Relaxed structures: Immm Na2PtO2(001) on P42/mnm SnO2(110)

3 cells of Na2PtO2(001) on 2 of SnO2(110), with [100] along [001]; the film is strained by +2.2% and −1.3% in the plane and −0.4% along its normal. The learned potential PET-MAD placed the film on the substrate, for up to three pairs of terminations. DFT then relaxed up to 6 Å on each side of the interface, with the rest of the substrate held and the rest of the film rigid, and the same atoms of each slab alone.

The interface (24 Na, 72 O, 12 Pt and 24 Sn atoms), relaxed in r2SCAN+rVV10:
132
Lattice="3.2048 0 0 0 13.4405 0 0 0 51.84" pbc="T T F"
O 3.204 0 6.687
O 3.204 6.721 6.687
O 1.602 2.111 7.861
O 1.602 4.6 7.858
Sn 1.602 6.716 7.853
O 1.602 8.831 7.861
O 1.602 11.32 7.858
Sn 1.602 13.437 7.853
Sn 3.204 3.356 8.123
Sn 3.204 10.076 8.123
O 0.001 6.716 9.3
O 0.001 13.437 9.3
O 3.204 3.359 10.116
O 3.204 10.08 10.116
Sn 0 6.718 11.347
Sn 0 13.438 11.347
O 1.603 1.313 11.394
Sn 1.602 3.358 11.436
O 1.602 5.403 11.395
O 1.603 8.033 11.394
Sn 1.602 10.078 11.436
O 1.602 12.123 11.395
O 0 3.36 12.693
O 0 10.08 12.693
O 0 0 13.441
O 0 6.72 13.441
Sn 1.602 0 14.747
O 1.602 2.054 14.747
Sn 0 3.36 14.747
O 1.602 4.666 14.747
Sn 1.602 6.72 14.747
O 1.602 8.774 14.747
Sn 0 10.08 14.747
O 1.602 11.386 14.747
O 0 0 16.053
O 0 6.72 16.053
O 0 3.36 16.801
O 0 10.08 16.801
Sn 0 0 18.107
O 1.602 1.306 18.107
Sn 1.602 3.36 18.107
O 1.602 5.414 18.107
Sn 0 6.72 18.107
O 1.602 8.026 18.107
Sn 1.602 10.08 18.107
O 1.602 12.134 18.107
O 0 3.36 19.413
O 0 10.08 19.413
O 0 0 20.161
O 0 6.72 20.161
Sn 1.602 0.006 21.427
Sn 1.603 6.717 21.428
O 1.607 2.053 21.487
Sn 0.005 3.361 21.498
O 1.607 4.669 21.49
O 1.602 8.763 21.479
Sn 3.204 10.081 21.481
O 1.601 11.4 21.479
O 3.204 0.057 22.762
O 0.001 6.668 22.764
O 3.201 10.082 23.527
O 0.026 3.357 23.583
Sn 0 6.759 24.76
Sn 3.199 13.407 24.757
O 1.601 8.017 24.886
Sn 1.598 10.083 24.895
O 1.597 12.149 24.883
Sn 1.647 3.362 24.98
O 1.604 1.24 25.196
O 1.609 5.489 25.183
O 0.05 3.381 26.231
O 3.199 10.08 26.171
Na 0.923 1.465 27.684
Na 1.151 5.187 27.684
Na 1.588 10.059 27.922
O 1.572 7.478 28.312
O 1.57 12.66 28.321
O 1.676 3.282 28.723
Pt 3.175 7.664 29.538
Pt 3.172 12.443 29.542
Pt 0.061 3.317 29.932
O 1.574 7.828 30.825
O 1.571 12.255 30.825
O 1.661 3.332 31.19
Na 1.596 10.042 31.237
Na 1.616 1.072 31.259
Na 1.616 5.579 31.264
Na 3.189 7.814 32.572
Na 3.187 12.27 32.572
Na 0.04 3.322 32.825
O 0.007 1.047 33.003
O 0.007 5.598 33.004
O 0.004 10.042 32.986
Pt 1.608 1.082 34.288
Pt 1.608 5.562 34.288
Pt 1.608 10.042 34.288
O 0.006 1.082 35.59
O 0.006 5.562 35.59
O 0.006 10.042 35.59
Na 0.006 3.322 35.932
Na 0.006 7.802 35.932
Na 0.006 12.282 35.932
Na 1.608 1.082 37.301
Na 1.608 5.562 37.301
Na 1.608 10.042 37.301
O 1.608 3.322 37.644
O 1.608 7.802 37.644
O 1.608 12.282 37.644
Pt 0.006 3.322 38.945
Pt 0.006 7.802 38.945
Pt 0.006 12.282 38.945
O 1.608 3.322 40.247
O 1.608 7.802 40.247
O 1.608 12.282 40.247
Na 1.614 1.081 40.62
Na 1.614 5.561 40.62
Na 1.614 10.042 40.62
Na 0.003 3.323 41.946
Na 0.003 7.803 41.946
Na 0.003 12.283 41.946
O 0.011 1.083 42.353
O 0.011 5.564 42.353
O 0.011 10.044 42.353
Pt 1.613 1.082 43.657
Pt 1.613 5.562 43.657
Pt 1.613 10.042 43.657
O 0.011 1.092 44.932
O 0.011 5.572 44.932
O 0.011 10.052 44.932
Na 0.005 3.332 45.123
Na 0.005 7.813 45.123
Na 0.005 12.293 45.123

The strained slab of Immm Na2PtO2(001) alone (24 Na, 24 O and 12 Pt atoms), relaxed in r2SCAN+rVV10:
60
Lattice="3.2048 0 0 0 13.4405 0 0 0 30.24" pbc="T T F"
Na 1.582 1.079 6.634
Na 1.581 5.559 6.633
Na 1.583 10.039 6.633
O 1.592 3.319 6.805
O 1.591 7.799 6.804
O 1.589 12.279 6.805
Pt 3.194 3.314 8.09
Pt 3.193 7.794 8.089
Pt 3.192 12.274 8.09
O 1.592 3.309 9.395
O 1.591 7.789 9.395
O 1.59 12.269 9.396
Na 1.591 1.069 9.796
Na 1.592 5.549 9.797
Na 1.591 10.029 9.797
Na 3.197 3.308 11.114
Na 3.197 7.788 11.114
Na 3.193 12.268 11.115
O 3.192 1.068 11.494
O 3.192 5.548 11.494
O 3.192 10.028 11.494
Pt 1.59 1.065 12.787
Pt 1.59 5.545 12.787
Pt 1.59 10.026 12.787
O 3.192 1.065 14.089
O 3.192 5.545 14.089
O 3.192 10.026 14.089
Na 3.192 3.305 14.431
Na 3.192 7.785 14.431
Na 3.192 12.266 14.431
Na 1.59 1.065 15.8
Na 1.59 5.545 15.8
Na 1.59 10.026 15.8
O 1.59 3.305 16.143
O 1.59 7.785 16.143
O 1.59 12.265 16.143
Pt 3.192 3.305 17.444
Pt 3.192 7.785 17.444
Pt 3.192 12.266 17.444
O 1.59 3.305 18.746
O 1.59 7.785 18.746
O 1.59 12.266 18.746
Na 1.596 1.065 19.12
Na 1.596 5.545 19.12
Na 1.596 10.025 19.12
Na 3.189 3.306 20.445
Na 3.189 7.787 20.445
Na 3.189 12.267 20.445
O 3.197 1.067 20.853
O 3.197 5.547 20.853
O 3.197 10.027 20.853
Pt 1.594 1.065 22.156
Pt 1.594 5.546 22.156
Pt 1.594 10.026 22.156
O 3.197 1.075 23.431
O 3.197 5.555 23.431
O 3.197 10.036 23.431
Na 3.192 3.316 23.622
Na 3.192 7.796 23.622
Na 3.192 12.276 23.622
